Relaxed structures from a DFT study of interstitial H near the interface of pseudomorphic Si0.5Ge0.5 on Si(001)

They can include metastable forms and reference structures, such as a clean host or a free molecule. Learned potentials proposed many of the starting structures, and made any amorphous part.

A periodic cell (Ge60HSi180, charge -1), relaxed in r2SCAN:
241
Lattice="12.174 0 0 0 12.174 0 0 0 33.1968" pbc="T T T"
Ge 7.912 0.591 0.698
Si 11.592 1.812 0.681
Si 3.047 3.017 0.737
Si 6.676 4.261 0.678
Ge 10.345 5.463 0.67
Ge 1.836 6.663 0.721
Si 5.468 7.959 0.693
Ge 9.12 9.157 0.705
Ge 0.634 10.303 0.701
Si 4.271 11.567 0.731
Ge 0.035 0.011 2.108
Si 3.656 1.201 2.117
Ge 7.253 2.447 2.111
Ge 10.999 3.622 2.101
Si 2.417 4.81 2.117
Ge 6.077 6.104 2.056
Ge 9.785 7.306 2.125
Si 1.23 8.489 2.126
Si 4.897 9.755 2.099
Si 8.486 10.954 2.126
Si 1.869 0.604 3.515
Si 5.45 1.782 3.519
Ge 9.131 3.034 3.519
Si 0.63 4.248 3.52
Ge 4.234 5.467 3.502
Ge 7.903 6.722 3.526
Si 11.636 7.862 3.51
Ge 3.061 9.138 3.507
Si 6.689 10.352 3.508
Ge 10.332 11.542 3.497
Ge 1.228 2.417 4.937
Ge 4.869 3.61 4.94
Si 0.027 6.053 4.884
Si 3.651 7.296 4.899
Si 7.29 8.554 4.897
Ge 10.992 9.677 4.892
Si 2.472 10.988 4.897
Si 6.088 12.159 4.894
Ge 9.743 1.197 4.972
Ge 8.503 4.866 4.961
Si 7.875 0.594 6.299
Si 6.695 4.209 6.346
Ge 10.399 5.468 6.344
Ge 1.847 6.648 6.305
Ge 5.478 7.895 6.285
Ge 9.128 9.076 6.321
Ge 0.644 10.388 6.308
Si 4.273 11.581 6.266
Si 11.582 1.804 6.366
Si 3.043 3.042 6.354
Si 0.002 0.003 7.746
Ge 3.665 1.199 7.729
Si 7.3 2.389 7.675
Si 10.998 3.617 7.719
Si 2.468 4.838 7.736
Ge 6.089 6.043 7.744
Ge 1.205 8.507 7.732
Ge 4.856 9.767 7.699
Ge 8.558 10.977 7.714
Si 9.725 7.267 7.756
Si 1.814 0.57 9.113
Si 5.531 1.825 9.09
Ge 9.137 3.008 9.069
Ge 0.637 4.239 9.147
Si 4.247 5.433 9.136
Si 7.925 6.684 9.118
Ge 6.71 10.354 9.141
Si 10.387 11.542 9.131
Ge 11.533 7.893 9.181
Ge 3.037 9.131 9.175
Si 4.915 3.607 10.446
Ge 9.749 1.179 10.545
Si 1.232 2.352 10.489
Ge 8.516 4.862 10.512
Si 10.916 9.75 10.548
Si 2.405 10.981 10.524
Ge 6.12 0.049 10.563
Si 0.036 6.065 10.566
Ge 3.671 7.243 10.58
Ge 7.321 8.487 10.56
Si 3.175 2.728 11.675
Ge 10.364 5.502 11.945
Ge 0.576 10.394 11.928
Ge 4.231 11.559 11.934
Si 7.943 0.617 12
Ge 11.609 1.822 11.972
Ge 6.67 4.209 11.953
Si 1.802 6.705 11.964
Si 5.502 7.867 11.962
Si 9.126 9.187 11.956
H 2.758 3.962 12.644
Ge 1.207 8.533 13.349
Ge 4.899 9.702 13.339
Si 3.673 1.196 13.35
Si 7.343 2.42 13.371
Ge 10.954 3.671 13.406
Ge 6.055 6.068 13.405
Ge 9.685 7.349 13.366
Si 8.559 10.983 13.352
Si 12.149 12.172 13.386
Si 2.313 5.177 13.641
Ge 1.82 0.641 14.734
Ge 5.484 1.851 14.766
Si 9.099 3.076 14.778
Si 0.56 4.312 14.843
Si 7.898 6.673 14.789
Ge 11.533 7.964 14.807
Ge 3.064 9.1 14.798
Ge 6.734 10.388 14.767
Si 10.35 11.572 14.755
Si 4.247 5.52 14.868
Si 6.078 0.019 16.189
Ge 9.721 1.231 16.161
Ge 1.215 2.478 16.2
Si 4.856 3.676 16.182
Si 8.504 4.876 16.171
Ge 12.135 6.112 16.248
Si 3.663 7.306 16.238
Ge 7.311 8.506 16.195
Si 10.935 9.803 16.19
Ge 2.44 10.977 16.198
Si 6.684 4.282 17.542
Si 7.883 0.618 17.565
Si 11.547 1.844 17.582
Si 3.07 3.072 17.578
Si 10.279 5.484 17.6
Si 1.839 6.716 17.594
Si 5.464 7.932 17.601
Si 9.148 9.158 17.577
Si 0.578 10.371 17.569
Si 4.286 11.591 17.577
Si 12.162 0.02 18.934
Si 3.658 1.238 18.933
Si 7.291 2.456 18.914
Si 10.933 3.663 18.939
Si 2.437 4.885 18.945
Si 6.082 6.096 18.932
Si 9.72 7.326 18.942
Si 1.206 8.546 18.931
Si 4.869 9.765 18.944
Si 8.508 10.974 18.928
Si 1.823 0.626 20.285
Si 5.478 1.848 20.293
Si 9.111 3.053 20.291
Si 0.599 4.273 20.286
Si 4.261 5.492 20.301
Si 7.898 6.716 20.298
Si 11.559 7.921 20.291
Si 3.034 9.155 20.291
Si 6.693 10.366 20.3
Si 10.335 11.582 20.288
Si 1.209 2.448 21.646
Si 3.646 7.323 21.647
Si 10.945 9.751 21.646
Si 6.085 0.019 21.653
Si 9.726 1.23 21.654
Si 4.867 3.666 21.658
Si 8.514 4.884 21.651
Si 12.17 6.097 21.65
Si 7.291 8.537 21.66
Si 2.428 10.976 21.651
Si 7.908 0.62 23.019
Si 11.558 1.837 23.008
Si 3.036 3.055 23.007
Si 6.694 4.274 23.015
Si 10.343 5.487 23.009
Si 1.822 6.708 23.007
Si 5.468 7.928 23.015
Si 9.124 9.14 23.013
Si 0.599 10.361 23.006
Si 4.257 11.581 23.008
Si 12.166 0.01 24.368
Si 3.646 1.23 24.367
Si 7.303 2.446 24.372
Si 10.953 3.662 24.369
Si 2.43 4.881 24.367
Si 6.081 6.099 24.371
Si 9.735 7.311 24.368
Si 1.21 8.533 24.366
Si 4.862 9.753 24.37
Si 8.516 10.963 24.371
Si 1.821 0.619 25.725
Si 5.475 1.834 25.726
Si 9.13 3.049 25.73
Si 0.606 4.272 25.727
Si 4.257 5.483 25.727
Si 7.911 6.7 25.728
Si 11.561 7.922 25.728
Si 3.036 9.14 25.725
Si 6.69 10.352 25.727
Si 10.343 11.572 25.729
Si 6.082 0.005 27.084
Si 9.737 1.223 27.092
Si 1.216 2.445 27.085
Si 4.869 3.656 27.087
Si 8.52 4.873 27.091
Si 12.171 6.096 27.089
Si 3.646 7.31 27.081
Si 7.301 8.525 27.087
Si 10.952 9.746 27.09
Si 2.43 10.966 27.082
Si 7.907 0.61 28.445
Si 11.569 1.83 28.446
Si 3.044 3.048 28.445
Si 6.695 4.258 28.449
Si 10.347 5.48 28.449
Si 1.825 6.703 28.447
Si 5.474 7.909 28.438
Si 9.125 9.135 28.449
Si 0.609 10.356 28.442
Si 4.258 11.569 28.441
Si 0.011 0.006 29.806
Si 3.65 1.219 29.803
Si 7.299 2.428 29.81
Si 10.96 3.652 29.807
Si 2.439 4.875 29.804
Si 6.079 6.083 29.802
Si 9.731 7.304 29.804
Si 1.218 8.533 29.803
Si 4.869 9.735 29.791
Si 8.518 10.962 29.806
Si 1.839 0.605 31.176
Si 5.468 1.825 31.172
Si 9.132 3.033 31.16
Si 0.621 4.253 31.162
Si 4.261 5.477 31.175
Si 7.9 6.693 31.162
Si 11.563 7.917 31.151
Si 3.052 9.131 31.161
Si 6.686 10.346 31.156
Si 10.356 11.572 31.153
Si 9.768 1.218 32.524
Si 1.239 2.432 32.537
Si 4.848 3.643 32.542
Si 8.486 4.85 32.507
Si 0.008 6.087 32.491
Si 3.67 7.314 32.525
Si 7.28 8.52 32.516
Si 10.959 9.744 32.501
Si 2.478 10.954 32.53
Si 6.059 12.161 32.519

A periodic cell (Ge60HSi180, charge -1), relaxed in r2SCAN:
241
Lattice="12.174 0 0 0 12.174 0 0 0 33.1968" pbc="T T T"
Ge 7.91 0.593 0.701
Si 11.588 1.817 0.689
Si 3.043 3.022 0.743
Si 6.673 4.266 0.683
Ge 10.343 5.47 0.682
Ge 1.831 6.67 0.73
Si 5.462 7.965 0.699
Ge 9.114 9.158 0.711
Ge 0.625 10.311 0.712
Si 4.267 11.573 0.735
Ge 0.023 0.019 2.124
Si 3.652 1.206 2.122
Ge 7.255 2.452 2.115
Ge 10.995 3.627 2.113
Si 2.413 4.816 2.124
Ge 6.07 6.11 2.062
Ge 9.783 7.316 2.141
Si 1.225 8.498 2.136
Si 4.892 9.765 2.104
Si 8.479 10.957 2.133
Si 1.862 0.61 3.525
Si 5.452 1.788 3.518
Ge 9.125 3.042 3.534
Si 0.624 4.257 3.531
Ge 4.228 5.477 3.511
Ge 7.893 6.73 3.533
Si 11.633 7.879 3.529
Ge 3.056 9.154 3.514
Si 6.682 10.36 3.519
Ge 10.316 11.545 3.514
Ge 1.222 2.424 4.949
Ge 4.871 3.613 4.94
Si 0.023 6.065 4.898
Si 3.643 7.313 4.904
Si 7.288 8.563 4.906
Ge 10.991 9.697 4.922
Si 2.459 11 4.918
Si 6.083 12.172 4.906
Ge 9.722 1.2 4.989
Ge 8.495 4.879 4.97
Si 7.851 0.614 6.335
Ge 1.841 6.683 6.313
Ge 5.47 7.907 6.291
Ge 9.124 9.074 6.338
Si 4.266 11.6 6.278
Si 11.569 1.801 6.371
Si 3.048 3.05 6.355
Si 6.685 4.222 6.358
Ge 10.383 5.496 6.352
Ge 0.646 10.397 6.354
Ge 3.652 1.213 7.747
Si 7.268 2.418 7.722
Si 10.98 3.623 7.692
Si 2.477 4.856 7.71
Ge 4.846 9.781 7.699
Ge 8.554 10.982 7.726
Si 0.009 0.028 7.787
Ge 6.079 6.057 7.755
Si 9.765 7.295 7.795
Ge 1.144 8.495 7.779
Si 5.483 1.866 9.142
Ge 9.137 3.02 9.083
Ge 0.648 4.2 9.068
Si 4.239 5.444 9.149
Si 7.928 6.703 9.106
Ge 6.698 10.367 9.148
Si 10.389 11.523 9.148
Si 1.818 0.614 9.168
Ge 3.021 9.148 9.158
Ge 11.575 7.72 9.305
Ge 9.74 1.171 10.544
Si 4.825 3.638 10.535
Ge 8.494 4.883 10.51
Si 10.934 9.696 10.522
Si 2.403 10.987 10.526
Ge 6.104 0.063 10.571
Si 1.255 2.428 10.555
Ge 3.679 7.285 10.569
Ge 7.327 8.5 10.562
Si 0.152 5.737 10.812
H 0.569 4.462 11.708
Si 3.036 3.062 11.948
Ge 6.656 4.225 11.95
Si 9.137 9.204 11.944
Ge 0.571 10.379 11.918
Ge 4.208 11.606 11.944
Si 7.931 0.63 12.001
Ge 11.593 1.827 11.96
Ge 10.297 5.507 11.986
Si 1.889 6.693 12.006
Si 5.504 7.89 11.961
Si 3.64 1.269 13.338
Ge 1.229 8.527 13.339
Ge 4.886 9.732 13.332
Si 8.558 10.991 13.346
Si 7.325 2.429 13.375
Ge 10.92 3.657 13.415
Si 2.448 4.866 13.363
Ge 6.055 6.082 13.411
Ge 9.666 7.373 13.373
Si 12.148 12.167 13.368
Ge 1.819 0.625 14.728
Si 0.627 4.284 14.732
Si 10.355 11.564 14.749
Ge 5.472 1.835 14.767
Si 9.086 3.052 14.793
Si 4.219 5.446 14.804
Si 7.897 6.676 14.795
Ge 11.546 7.953 14.787
Ge 3.067 9.095 14.799
Ge 6.733 10.384 14.76
Si 6.08 0.008 16.187
Ge 9.715 1.211 16.165
Ge 1.213 2.48 16.174
Si 4.873 3.671 16.182
Si 8.509 4.868 16.165
Ge 0.009 6.07 16.179
Si 3.656 7.255 16.192
Ge 7.304 8.503 16.193
Si 10.942 9.788 16.176
Ge 2.442 10.969 16.197
Si 6.693 4.272 17.542
Si 10.321 5.463 17.549
Si 7.883 0.597 17.567
Si 11.553 1.836 17.564
Si 3.072 3.059 17.561
Si 1.843 6.701 17.572
Si 5.448 7.902 17.569
Si 9.152 9.146 17.563
Si 0.579 10.361 17.561
Si 4.285 11.58 17.573
Si 12.165 0.013 18.922
Si 3.66 1.23 18.924
Si 7.298 2.443 18.912
Si 10.941 3.654 18.923
Si 2.442 4.873 18.928
Si 6.084 6.086 18.923
Si 9.744 7.304 18.909
Si 1.209 8.531 18.914
Si 4.862 9.739 18.923
Si 8.511 10.955 18.926
Si 1.825 0.616 20.276
Si 5.48 1.837 20.286
Si 9.12 3.044 20.283
Si 0.604 4.263 20.275
Si 4.263 5.481 20.291
Si 7.914 6.702 20.274
Si 11.565 7.909 20.278
Si 3.032 9.142 20.28
Si 6.69 10.34 20.286
Si 10.339 11.573 20.282
Si 6.085 0.002 21.639
Si 9.731 1.22 21.646
Si 1.213 2.439 21.639
Si 8.518 4.875 21.639
Si 0 6.087 21.642
Si 3.648 7.313 21.64
Si 7.303 8.519 21.645
Si 10.951 9.74 21.635
Si 2.429 10.965 21.642
Si 4.87 3.657 21.652
Si 7.908 0.608 23.005
Si 11.561 1.829 23.001
Si 3.038 3.047 23.002
Si 6.697 4.266 23.007
Si 10.346 5.479 23
Si 1.825 6.699 23.002
Si 5.475 7.915 23.003
Si 9.13 9.131 23.002
Si 0.602 10.352 22.999
Si 4.258 11.57 23
Si 12.168 0.003 24.363
Si 3.648 1.221 24.361
Si 7.304 2.437 24.364
Si 10.954 3.655 24.363
Si 2.432 4.873 24.363
Si 6.084 6.09 24.367
Si 9.739 7.305 24.363
Si 1.212 8.526 24.36
Si 4.867 9.743 24.36
Si 8.519 10.956 24.364
Si 1.822 0.613 25.72
Si 5.476 1.828 25.721
Si 9.13 3.043 25.725
Si 0.606 4.267 25.724
Si 4.258 5.478 25.724
Si 7.913 6.696 25.725
Si 11.563 7.916 25.725
Si 3.04 9.133 25.718
Si 6.692 10.347 25.723
Si 10.344 11.567 25.725
Si 6.084 0 27.081
Si 9.738 1.218 27.089
Si 1.216 2.441 27.083
Si 4.869 3.651 27.084
Si 8.52 4.868 27.086
Si 12.171 6.091 27.088
Si 3.647 7.306 27.079
Si 7.302 8.521 27.084
Si 10.953 9.742 27.087
Si 2.433 10.96 27.078
Si 7.907 0.608 28.444
Si 11.568 1.828 28.445
Si 3.043 3.046 28.444
Si 6.695 4.256 28.448
Si 10.346 5.478 28.448
Si 1.825 6.701 28.447
Si 5.473 7.907 28.438
Si 9.124 9.133 28.448
Si 0.61 10.353 28.44
Si 4.257 11.566 28.44
Si 0.011 0.004 29.805
Si 3.649 1.218 29.803
Si 7.298 2.428 29.812
Si 10.959 3.651 29.809
Si 2.438 4.874 29.806
Si 6.078 6.082 29.803
Si 9.729 7.303 29.806
Si 1.217 8.532 29.804
Si 4.866 9.735 29.792
Si 8.517 10.961 29.808
Si 1.836 0.606 31.178
Si 5.465 1.827 31.173
Si 9.131 3.036 31.165
Si 0.619 4.254 31.166
Si 4.259 5.479 31.178
Si 7.898 6.694 31.165
Si 11.56 7.917 31.154
Si 3.048 9.133 31.164
Si 6.683 10.348 31.158
Si 10.355 11.572 31.155
Si 9.768 1.219 32.526
Si 1.236 2.434 32.542
Si 4.846 3.647 32.546
Si 8.486 4.854 32.513
Si 0.005 6.09 32.497
Si 3.666 7.318 32.53
Si 7.277 8.521 32.519
Si 10.954 9.745 32.506
Si 2.471 10.957 32.536
Si 6.057 12.164 32.521

A periodic cell (Ge60HSi180, charge -1), relaxed in r2SCAN:
241
Lattice="12.174 0 0 0 12.174 0 0 0 33.1968" pbc="T T T"
Ge 7.902 0.598 0.697
Si 11.583 1.821 0.682
Si 3.037 3.024 0.736
Si 6.667 4.266 0.676
Ge 10.338 5.474 0.674
Ge 1.826 6.673 0.723
Si 5.459 7.967 0.694
Ge 9.11 9.165 0.708
Ge 0.62 10.315 0.704
Si 4.261 11.575 0.73
Ge 0.017 0.022 2.115
Si 3.643 1.209 2.114
Ge 7.24 2.453 2.111
Ge 10.986 3.63 2.103
Si 2.403 4.817 2.115
Ge 6.063 6.108 2.053
Ge 9.775 7.319 2.132
Si 1.215 8.501 2.126
Si 4.883 9.764 2.098
Si 8.472 10.963 2.128
Si 1.854 0.617 3.515
Si 5.434 1.792 3.516
Ge 9.116 3.044 3.521
Si 0.615 4.26 3.521
Ge 4.218 5.477 3.499
Ge 7.886 6.728 3.521
Si 11.624 7.883 3.518
Ge 3.044 9.154 3.504
Si 6.672 10.365 3.508
Ge 10.309 11.559 3.506
Ge 1.21 2.429 4.939
Ge 4.848 3.619 4.938
Si 0.009 6.066 4.885
Si 3.627 7.309 4.891
Si 7.268 8.56 4.886
Ge 10.981 9.704 4.904
Si 2.457 11.005 4.901
Si 6.068 12.173 4.896
Ge 9.712 1.212 4.987
Ge 8.481 4.874 4.961
Si 7.837 0.617 6.319
Si 6.67 4.221 6.346
Ge 10.378 5.48 6.34
Ge 1.829 6.663 6.305
Ge 5.45 7.91 6.273
Ge 9.104 9.083 6.307
Ge 0.636 10.421 6.327
Si 4.256 11.599 6.272
Si 11.563 1.816 6.367
Si 3.023 3.058 6.358
Ge 3.646 1.218 7.735
Si 7.247 2.413 7.705
Si 10.974 3.626 7.71
Si 2.448 4.852 7.738
Ge 6.05 6.058 7.728
Si 9.702 7.28 7.746
Ge 1.19 8.525 7.728
Ge 4.839 9.778 7.692
Ge 8.53 10.977 7.698
Si 12.172 0.039 7.773
Si 5.472 1.866 9.138
Ge 9.115 3.013 9.059
Ge 0.611 4.24 9.14
Si 4.227 5.446 9.142
Si 7.883 6.708 9.087
Ge 6.689 10.368 9.139
Si 10.366 11.525 9.102
Si 1.811 0.623 9.151
Ge 11.512 7.906 9.169
Ge 3.022 9.155 9.17
Ge 9.701 1.149 10.505
Si 4.818 3.643 10.524
Ge 8.458 4.879 10.466
Si 0.033 6.078 10.545
Si 10.908 9.755 10.545
Si 2.395 11.002 10.527
Ge 6.094 0.061 10.565
Si 1.261 2.426 10.552
Ge 3.651 7.266 10.571
Ge 7.301 8.499 10.556
Ge 11.591 1.737 11.897
Si 3.043 3.043 11.949
Ge 6.651 4.222 11.946
Ge 10.309 5.558 11.865
Si 9.117 9.188 11.948
Ge 0.58 10.368 11.928
Ge 4.205 11.603 11.944
Si 7.921 0.615 11.999
Si 1.812 6.647 11.958
Si 5.482 7.887 11.96
Ge 10.577 3.539 13.114
Si 3.628 1.255 13.346
Si 2.497 4.874 13.341
Ge 1.229 8.495 13.334
Ge 4.885 9.73 13.333
Si 8.549 10.98 13.346
Si 7.284 2.407 13.362
Ge 6.074 6.086 13.401
Ge 9.69 7.357 13.366
Si 12.143 12.147 13.389
H 11.849 3.954 14.141
Ge 1.821 0.611 14.734
Ge 5.447 1.826 14.778
Si 9.009 3.034 14.799
Si 4.243 5.467 14.8
Si 7.915 6.672 14.784
Ge 11.553 7.958 14.791
Ge 3.07 9.083 14.794
Ge 6.731 10.382 14.765
Si 10.343 11.553 14.751
Si 0.936 4.37 14.985
Si 6.086 0.007 16.193
Ge 9.735 1.213 16.161
Si 4.871 3.674 16.18
Si 8.521 4.879 16.166
Si 3.663 7.26 16.198
Ge 7.322 8.5 16.19
Si 10.947 9.79 16.187
Ge 2.447 10.954 16.202
Ge 1.275 2.423 16.253
Ge 0.028 6.135 16.252
Si 6.703 4.272 17.539
Si 7.895 0.605 17.564
Si 11.558 1.838 17.585
Si 3.12 3.052 17.611
Si 10.325 5.457 17.566
Si 1.876 6.729 17.618
Si 5.465 7.899 17.567
Si 9.161 9.143 17.57
Si 0.586 10.36 17.572
Si 4.296 11.573 17.578
Si 0.003 0.011 18.934
Si 7.31 2.445 18.911
Si 10.953 3.656 18.939
Si 2.455 4.875 18.95
Si 6.095 6.083 18.924
Si 9.752 7.305 18.918
Si 4.875 9.735 18.927
Si 8.525 10.96 18.926
Si 3.691 1.215 18.955
Si 1.226 8.551 18.95
Si 1.839 0.618 20.289
Si 5.507 1.832 20.306
Si 9.127 3.044 20.29
Si 0.617 4.266 20.292
Si 4.278 5.482 20.304
Si 7.923 6.701 20.281
Si 11.574 7.91 20.291
Si 3.054 9.152 20.303
Si 6.703 10.344 20.288
Si 10.349 11.573 20.289
Si 1.224 2.439 21.648
Si 8.527 4.875 21.646
Si 7.313 8.521 21.649
Si 10.959 9.741 21.643
Si 9.741 1.22 21.653
Si 4.882 3.655 21.66
Si 0.008 6.088 21.654
Si 3.66 7.313 21.65
Si 2.445 10.972 21.657
Si 6.104 12.172 21.653
Si 7.923 0.607 23.017
Si 11.57 1.83 23.007
Si 3.049 3.048 23.008
Si 6.707 4.267 23.014
Si 10.353 5.481 23.008
Si 1.835 6.7 23.008
Si 5.486 7.919 23.009
Si 9.137 9.132 23.009
Si 0.612 10.353 23.003
Si 4.272 11.576 23.011
Si 0.002 0.003 24.367
Si 3.657 1.225 24.371
Si 7.311 2.437 24.37
Si 10.961 3.655 24.368
Si 2.44 4.874 24.369
Si 6.092 6.092 24.372
Si 9.744 7.305 24.369
Si 1.22 8.527 24.366
Si 4.875 9.745 24.367
Si 8.528 10.955 24.373
Si 1.829 0.615 25.725
Si 5.483 1.832 25.728
Si 9.136 3.045 25.729
Si 0.612 4.268 25.727
Si 4.265 5.481 25.728
Si 7.919 6.698 25.73
Si 11.569 7.918 25.728
Si 3.047 9.136 25.723
Si 6.699 10.349 25.729
Si 10.352 11.567 25.731
Si 6.087 0.002 27.084
Si 9.742 1.218 27.091
Si 1.22 2.441 27.084
Si 4.874 3.654 27.088
Si 8.523 4.868 27.089
Si 0.001 6.092 27.089
Si 3.65 7.307 27.081
Si 7.305 8.522 27.088
Si 10.957 9.742 27.09
Si 2.436 10.961 27.08
Si 7.91 0.611 28.445
Si 11.571 1.83 28.446
Si 3.046 3.049 28.444
Si 10.349 5.48 28.448
Si 1.827 6.703 28.446
Si 5.475 7.909 28.44
Si 9.128 9.135 28.449
Si 0.614 10.355 28.441
Si 4.26 11.569 28.44
Si 6.698 4.259 28.45
Si 0.01 0.006 29.805
Si 3.648 1.219 29.803
Si 7.298 2.429 29.811
Si 10.958 3.652 29.808
Si 2.438 4.876 29.805
Si 6.078 6.084 29.804
Si 9.729 7.303 29.805
Si 1.217 8.533 29.803
Si 4.866 9.736 29.793
Si 8.516 10.962 29.807
Si 1.834 0.609 31.175
Si 5.463 1.829 31.171
Si 9.129 3.039 31.162
Si 0.617 4.257 31.162
Si 4.257 5.481 31.176
Si 7.897 6.698 31.164
Si 11.559 7.921 31.151
Si 3.047 9.136 31.163
Si 6.682 10.351 31.157
Si 10.352 11.576 31.153
Si 9.761 1.222 32.524
Si 1.231 2.436 32.536
Si 4.841 3.647 32.54
Si 8.481 4.856 32.509
Si 0.001 6.092 32.492
Si 3.663 7.319 32.526
Si 7.273 8.524 32.517
Si 10.95 9.748 32.501
Si 2.467 10.959 32.531
Si 6.051 12.165 32.518
